Relaxed structures from a DFT study of atomic Al adsorbed on Mo(111)

They can include metastable forms and reference structures, such as a clean host or a free molecule. Learned potentials proposed many of the starting structures, and made any amorphous part.

A slab (AlMo84), relaxed in rev-vdW-DF2 with the first 42 atoms held:
85
Lattice="11.7814 0 0 -5.8907 10.203 0 0 0 25" pbc="T T F"
Mo 9.257 0.486 6
Mo 1.683 1.943 6
Mo 5.891 3.401 6
Mo -1.683 4.859 6
Mo 2.525 6.316 6
Mo 6.732 7.774 6
Mo -0.841 9.231 6
Mo 6.732 0.972 6.909
Mo -0.841 2.429 6.909
Mo 3.366 3.887 6.909
Mo 7.574 5.344 6.909
Mo 0 6.802 6.909
Mo 4.208 8.26 6.909
Mo -3.366 9.717 6.909
Mo 0 0 7.818
Mo 4.208 1.458 7.818
Mo 8.415 2.915 7.818
Mo 0.842 4.373 7.818
Mo 5.049 5.83 7.818
Mo -2.525 7.288 7.818
Mo 1.683 8.745 7.818
Mo 9.257 0.486 8.727
Mo 1.683 1.943 8.727
Mo 5.891 3.401 8.727
Mo -1.683 4.859 8.727
Mo 2.525 6.316 8.727
Mo 6.732 7.774 8.727
Mo -0.841 9.231 8.727
Mo 6.732 0.972 9.636
Mo -0.841 2.429 9.636
Mo 3.366 3.887 9.636
Mo 7.574 5.344 9.636
Mo 0 6.802 9.636
Mo 4.208 8.26 9.636
Mo -3.366 9.717 9.636
Mo 0 0 10.545
Mo 4.208 1.458 10.545
Mo 8.415 2.915 10.545
Mo 0.842 4.373 10.545
Mo 5.049 5.83 10.545
Mo -2.525 7.288 10.545
Mo 1.683 8.745 10.545
Mo -0.843 9.232 11.45
Mo 9.262 0.486 11.468
Mo 1.681 1.949 11.469
Mo 5.892 3.402 11.468
Mo -1.684 4.855 11.47
Mo 2.525 6.315 11.467
Mo 6.731 7.775 11.467
Mo 6.739 0.976 12.386
Mo -0.843 2.425 12.403
Mo 3.362 3.883 12.4
Mo 7.575 5.339 12.398
Mo 0.004 6.786 12.386
Mo 4.208 8.258 12.399
Mo -3.38 9.717 12.387
Mo 0.012 0 13.301
Mo 4.202 1.466 13.29
Mo 8.404 2.9 13.299
Mo 0.829 4.386 13.301
Mo 5.045 5.829 13.284
Mo -2.534 7.281 13.288
Mo 1.687 8.742 13.287
Mo -0.845 9.228 14.105
Mo 9.26 0.48 14.29
Mo 1.677 1.949 14.292
Mo 5.888 3.397 14.293
Mo -1.692 4.853 14.295
Mo 2.517 6.313 14.295
Mo 6.725 7.78 14.293
Mo -0.847 2.426 15.028
Mo 3.353 3.903 15.025
Mo 7.56 5.327 15.019
Mo 4.219 8.256 15.023
Mo 6.712 0.942 15.063
Mo -0.017 6.828 15.066
Mo -3.341 9.713 15.065
Mo 5.043 5.83 15.735
Mo 11.773 0.004 15.76
Mo 4.186 1.491 15.773
Mo 8.411 2.914 15.756
Mo 0.826 4.364 15.758
Mo -2.559 7.258 15.775
Mo 1.711 8.736 15.776
Al -0.85 9.228 16.719
